Relaxed structures from a DFT study of these cases:
- Mo in place of one Ta atom in the top plane of the Ta(110) surface
- Mo in place of one Ta atom 2.2 Å below the Ta(110) surface
- Mo in place of one Ta atom 4.6 Å below the Ta(110) surface

They can include metastable forms, forms that only their symmetry keeps from distorting, and reference structures, such as a clean host or a free molecule. Many lattices were held, and may come from another functional. Learned potentials proposed many of the starting structures, and made any amorphous part.

A slab (1 Mo and 47 Ta atoms), relaxed in rev-vdW-DF2 with the first 16 atoms held:
48
Lattice="8.0841 0 0 -2.6947 7.6218 0 0 0 25.2" pbc="T T F"
Ta 4.042 0 5.5
Ta 6.737 0.953 5.5
Ta 1.347 1.906 5.5
Ta 4.042 2.858 5.5
Ta -1.347 3.811 5.5
Ta 1.347 4.764 5.5
Ta 4.042 5.716 5.5
Ta -1.347 6.669 5.5
Ta 0 0 7.834
Ta 2.695 0.953 7.834
Ta 5.389 1.906 7.834
Ta 0 2.858 7.834
Ta 2.695 3.811 7.834
Ta 5.389 4.764 7.834
Ta 0 5.716 7.834
Ta 2.695 6.669 7.834
Ta 4.04 5.716 10.148
Ta 1.347 7.62 10.148
Ta 6.735 0.951 10.152
Ta 1.348 1.903 10.152
Ta 4.041 2.857 10.151
Ta 6.735 3.811 10.152
Ta 1.347 4.763 10.152
Ta -1.348 6.668 10.151
Ta 2.687 0.955 12.502
Ta 5.383 1.908 12.495
Ta -0.002 2.856 12.49
Ta 2.698 3.804 12.495
Ta 5.394 4.757 12.502
Ta -0.007 5.717 12.495
Ta 2.693 6.667 12.497
Ta -2.691 7.617 12.495
Ta 4.037 0 14.827
Ta 6.723 0.934 14.808
Ta 4.04 2.856 14.842
Ta 1.357 4.778 14.808
Ta 4.043 5.712 14.827
Ta -1.349 6.666 14.842
Ta 1.336 1.91 14.851
Ta -1.339 3.801 14.85
Mo -0.003 2.855 16.988
Ta -0.003 0.064 17.067
Ta 2.737 0.918 17.075
Ta 5.451 1.925 17.067
Ta 2.629 3.786 17.066
Ta 5.342 4.792 17.075
Ta -0.002 5.645 17.066
Ta 2.693 6.666 17.07

A slab (1 Mo and 47 Ta atoms), relaxed in rev-vdW-DF2 with the first 16 atoms held:
48
Lattice="8.0841 0 0 -2.6947 7.6218 0 0 0 25.2" pbc="T T F"
Ta 4.042 0 5.5
Ta 6.737 0.953 5.5
Ta 1.347 1.906 5.5
Ta 4.042 2.858 5.5
Ta -1.347 3.811 5.5
Ta 1.347 4.764 5.5
Ta 4.042 5.716 5.5
Ta -1.347 6.669 5.5
Ta 0 0 7.834
Ta 2.695 0.953 7.834
Ta 5.389 1.906 7.834
Ta 0 2.858 7.834
Ta 2.695 3.811 7.834
Ta 5.389 4.764 7.834
Ta 0 5.716 7.834
Ta 2.695 6.669 7.834
Ta 6.736 0.955 10.146
Ta 4.043 2.856 10.147
Ta 1.345 4.764 10.147
Ta 4.042 5.716 10.148
Ta -1.345 6.669 10.147
Ta 4.035 0.005 10.155
Ta 1.347 1.906 10.152
Ta -1.341 3.806 10.155
Ta 2.672 0.969 12.531
Ta 5.389 1.906 12.495
Ta 0.023 2.842 12.531
Ta 2.71 3.833 12.477
Ta 5.396 4.76 12.487
Ta 0 5.717 12.495
Ta 2.689 6.674 12.487
Ta 5.374 7.601 12.477
Ta 6.766 0.964 14.815
Mo 1.348 1.906 14.809
Ta 4.014 2.848 14.815
Ta 6.715 3.827 14.812
Ta 1.347 4.734 14.815
Ta 4.042 5.717 14.821
Ta -1.346 6.7 14.815
Ta 1.369 7.607 14.812
Ta 2.65 0.986 16.995
Ta 5.39 1.906 17.04
Ta 0.046 2.827 16.995
Ta 0 5.717 17.04
Ta 2.72 3.846 17.077
Ta 5.401 4.756 17.066
Ta 2.683 6.678 17.066
Ta 5.365 7.588 17.077

A slab (1 Mo and 47 Ta atoms), relaxed in rev-vdW-DF2 with the first 16 atoms held:
48
Lattice="8.0841 0 0 -2.6947 7.6218 0 0 0 25.2" pbc="T T F"
Ta 4.042 0 5.5
Ta 6.737 0.953 5.5
Ta 1.347 1.906 5.5
Ta 4.042 2.858 5.5
Ta -1.347 3.811 5.5
Ta 1.347 4.764 5.5
Ta 4.042 5.716 5.5
Ta -1.347 6.669 5.5
Ta 0 0 7.834
Ta 2.695 0.953 7.834
Ta 5.389 1.906 7.834
Ta 0 2.858 7.834
Ta 2.695 3.811 7.834
Ta 5.389 4.764 7.834
Ta 0 5.716 7.834
Ta 2.695 6.669 7.834
Ta -1.338 3.824 10.128
Ta 1.348 4.762 10.143
Ta -1.349 6.669 10.143
Ta 1.336 7.606 10.128
Ta 6.717 0.965 10.184
Ta 1.347 1.904 10.151
Ta 4.06 2.844 10.183
Ta 4.041 5.715 10.151
Ta 2.739 0.976 12.48
Mo 5.388 1.904 12.475
Ta -0.047 2.832 12.48
Ta 2.654 3.837 12.483
Ta 5.38 4.711 12.48
Ta -0.001 5.715 12.489
Ta 2.701 6.719 12.48
Ta -2.657 7.593 12.483
Ta 6.717 0.963 14.766
Ta 1.345 1.904 14.801
Ta 4.058 2.844 14.766
Ta -1.34 3.822 14.824
Ta 1.348 4.76 14.81
Ta 4.04 5.714 14.801
Ta -1.352 6.669 14.81
Ta 1.336 7.607 14.824
Ta 2.692 0.96 17.05
Ta 5.387 1.903 17.039
Ta -0.001 2.846 17.049
Ta 2.693 3.808 17.034
Ta 5.378 4.759 17.049
Ta -0.002 5.714 17.048
Ta 2.702 6.669 17.05
Ta 5.387 7.62 17.034
